Relaxed surfaces of BiNb3O9 (P21/m)

Miller indices refer to the conventional cell with roughly a = 5.4 Å, b = 7.6 Å, c = 8.4 Å, beta = 92.1°. A slab's termination, or an adsorbate's site, needn't be the most stable one. Unless it was free, the lattice is the bulk crystal's, which may come from another functional.

A (20-3) slab (12 Bi, 36 Nb and 108 O atoms), relaxed in r2SCAN with the first 52 atoms held:
156
Lattice="7.5318 0 0 0 22.6518 0 0 0 25.6892" pbc="T T F"
O 1.883 8.788 11.31
O 0.392 11.285 11.323
O 3.374 11.285 11.323
Bi 1.883 6.372 11.389
O 5.649 12.938 11.419
Nb 0.055 9.503 11.567
Nb 3.711 9.503 11.567
O 0.291 18.972 11.607
O 3.475 18.972 11.607
O 1.883 16.573 11.742
O 4.195 21.998 11.759
O 7.103 21.998 11.759
Nb 0 13.169 11.865
Nb 3.766 13.169 11.865
O 0.429 4.339 11.971
O 3.337 4.339 11.971
O 5.649 9.765 11.987
O 4.057 7.365 12.123
O 7.241 7.365 12.123
Nb 3.821 16.834 12.162
Nb 7.477 16.834 12.162
O 1.883 13.399 12.311
Bi 5.649 19.965 12.34
O 4.157 15.052 12.406
O 7.14 15.052 12.406
O 5.649 17.549 12.42
O 0.392 1.802 13.283
O 3.374 1.802 13.283
Bi 1.883 19.541 13.349
O 1.883 21.957 13.269
O 5.649 3.455 13.378
Nb 0.055 0.02 13.527
Nb 3.711 0.02 13.527
O 0.291 9.489 13.567
O 3.475 9.489 13.567
O 1.883 7.09 13.702
O 4.195 12.515 13.719
O 7.103 12.515 13.719
Nb 0 3.686 13.824
Nb 3.766 3.686 13.824
O 5.649 0.282 13.947
O 0.429 17.508 13.93
O 3.337 17.508 13.93
Nb 3.821 7.351 14.122
Nb 7.477 7.351 14.122
O 4.057 20.534 14.082
O 7.241 20.534 14.082
O 1.883 3.916 14.271
Bi 5.649 10.482 14.3
O 4.157 5.569 14.366
O 7.14 5.569 14.366
O 5.649 8.066 14.38
O 1.883 5.221 7.127
O 0.27 7.494 7.095
O 3.496 7.494 7.095
O 3.973 14.603 7.392
O 7.325 14.603 7.392
O 5.649 5.798 7.534
O 5.649 8.97 7.457
O 3.864 11.074 7.498
O 7.433 11.074 7.498
Bi 1.883 2.294 7.696
Nb 0.085 5.758 7.738
Nb 3.681 5.758 7.738
Nb 3.808 9.318 7.936
Nb 7.49 9.318 7.936
O 1.883 12.779 7.994
O 4.282 18.109 7.994
O 7.015 18.109 7.994
O 0.443 0.875 8.241
O 3.323 0.875 8.241
O 1.883 9.274 8.224
O 3.942 3.801 8.291
O 7.355 3.801 8.291
Nb 3.777 13.07 8.255
Nb 7.521 13.07 8.255
Bi 5.649 16.44 8.368
O 5.649 12.707 8.642
O 0.366 20.751 9.168
O 3.4 20.751 9.168
O 1.883 18.229 9.371
Nb 0.015 18.97 9.543
Nb 3.751 18.97 9.543
O 5.649 22.401 9.487
O 0.301 6.072 9.572
O 3.465 6.072 9.572
Bi 1.883 16.011 9.558
O 1.883 3.274 9.778
O 4.214 8.943 9.792
O 7.084 8.943 9.792
Nb 0.027 22.565 9.798
Nb 3.739 22.565 9.798
O 0.362 13.76 10.03
O 3.404 13.76 10.03
O 4.021 16.747 10.149
O 7.277 16.747 10.149
O 5.649 19.247 10.068
Nb 3.846 3.566 10.217
Nb 7.451 3.566 10.217
O 1.883 0.11 10.403
O 5.649 4.511 10.468
Bi 5.649 6.745 10.515
O 4.224 1.888 10.555
O 7.073 1.888 10.555
O 0.458 14.966 15.134
O 3.307 14.966 15.134
Bi 1.883 10.109 15.174
O 1.883 12.343 15.221
O 5.649 16.744 15.286
O 0.255 0.107 15.54
O 3.511 0.107 15.54
Nb 0.081 13.288 15.472
Nb 3.685 13.288 15.472
O 1.883 20.259 15.621
O 4.128 3.094 15.659
O 7.17 3.094 15.659
O 0.448 7.911 15.897
O 3.318 7.911 15.897
O 5.649 13.58 15.911
Nb 3.793 16.941 15.891
Nb 7.505 16.941 15.891
Bi 5.649 0.843 16.131
O 4.067 10.782 16.117
O 7.231 10.782 16.117
Nb 3.781 20.536 16.146
Nb 7.517 20.536 16.146
O 1.883 17.105 16.202
O 5.649 21.277 16.318
O 4.132 18.755 16.521
O 7.166 18.755 16.521
O 1.883 4.147 17.047
Bi 1.883 0.414 17.321
Nb 0.011 3.784 17.434
Nb 3.755 3.784 17.434
O 0.176 13.053 17.398
O 3.59 13.053 17.398
O 4.209 15.979 17.448
O 7.089 15.979 17.448
O 5.649 7.58 17.465
O 5.649 4.076 17.695
O 0.517 21.397 17.695
O 3.249 21.397 17.695
Nb 0.042 7.536 17.753
Nb 3.724 7.536 17.753
Nb 3.851 11.096 17.951
Nb 7.447 11.096 17.951
Bi 5.649 14.56 17.993
O 0.098 5.78 18.191
O 3.668 5.78 18.191
O 1.883 7.885 18.232
O 1.883 11.056 18.156
O 0.207 2.251 18.297
O 3.559 2.251 18.297
O 4.036 9.36 18.594
O 7.261 9.36 18.594
O 5.649 11.633 18.562

A (021) slab (6 Bi, 18 Nb and 54 O atoms), relaxed in r2SCAN with the first 30 atoms held:
78
Lattice="5.3802 0 0 0.6236 18.1399 0 0 0 25.356" pbc="T T F"
O 4.099 8.069 10.816
O 0.483 4.034 10.908
O 5.209 12.854 11.022
O 1.593 8.819 11.114
O 4.411 17.381 11.346
Nb 2.652 6.912 11.604
O 1.215 15.171 11.563
Nb 2.964 16.028 11.704
O 3.695 5.439 11.906
O 2.242 1.577 12.03
O 3.717 10.422 12.132
O 0.903 6.458 12.343
Bi 0.067 0.611 12.47
O 4.007 14.834 12.619
Nb 5.38 4.691 12.678
O 1.997 12.688 12.737
Nb 5.692 13.761 12.678
Bi 5.314 8.771 12.886
O 4.477 2.924 13.013
O 2.287 17.1 13.224
O 3.138 7.805 13.326
O 1.685 3.943 13.45
Nb 3.04 11.494 13.652
Nb 2.728 2.47 13.752
O 4.789 12.35 13.793
O 1.593 10.14 14.01
O 3.788 0.563 14.242
O 0.794 14.668 14.334
O 4.898 5.347 14.448
O 1.281 1.312 14.54
O 2.849 6.102 6.929
O 2.816 15.102 6.963
O 1.644 12.414 7.813
O 0.834 4.249 8.026
Nb 2.429 5.179 8.308
O 4.267 12.822 8.252
Nb 2.737 14.018 8.28
O 2.443 9.251 8.695
O 3.964 17.944 8.694
O 3.731 3.862 8.755
O 1.442 1.881 9.123
Bi 0.577 8.387 9.196
Nb 5.771 12.358 9.219
O 1.01 14.303 9.197
Nb 5.361 3.106 9.406
O 4.977 10.407 9.471
Bi 5.459 16.325 9.527
O 2.04 6.424 9.748
O 3.523 15.254 9.857
Nb 2.647 0.745 10.042
Nb 3.155 10.09 10.22
O 2.143 11.569 10.188
O 4.389 1.73 10.323
O 1.874 17.614 10.612
O 4.129 9.907 14.744
O 0.991 7.652 15.033
Nb 2.848 17.432 15.136
O 3.861 15.953 15.168
Nb 2.733 8.637 15.314
O 2.481 12.267 15.499
O 3.34 2.958 15.608
Bi 0.545 11.197 15.829
O 1.027 17.114 15.885
Nb 5.399 6.276 15.95
Nb 5.613 15.163 16.137
Bi 4.803 0.995 16.16
O 3.938 7.501 16.233
O 4.993 13.219 16.159
O 1.65 5.52 16.601
O 2.937 0.131 16.661
O 2.04 9.578 16.662
Nb 2.951 4.202 17.048
Nb 3.267 13.503 17.076
O 1.737 14.699 17.104
O 4.546 5.133 17.33
O 4.36 15.108 17.543
O 2.531 3.279 18.427
O 3.188 12.42 18.393
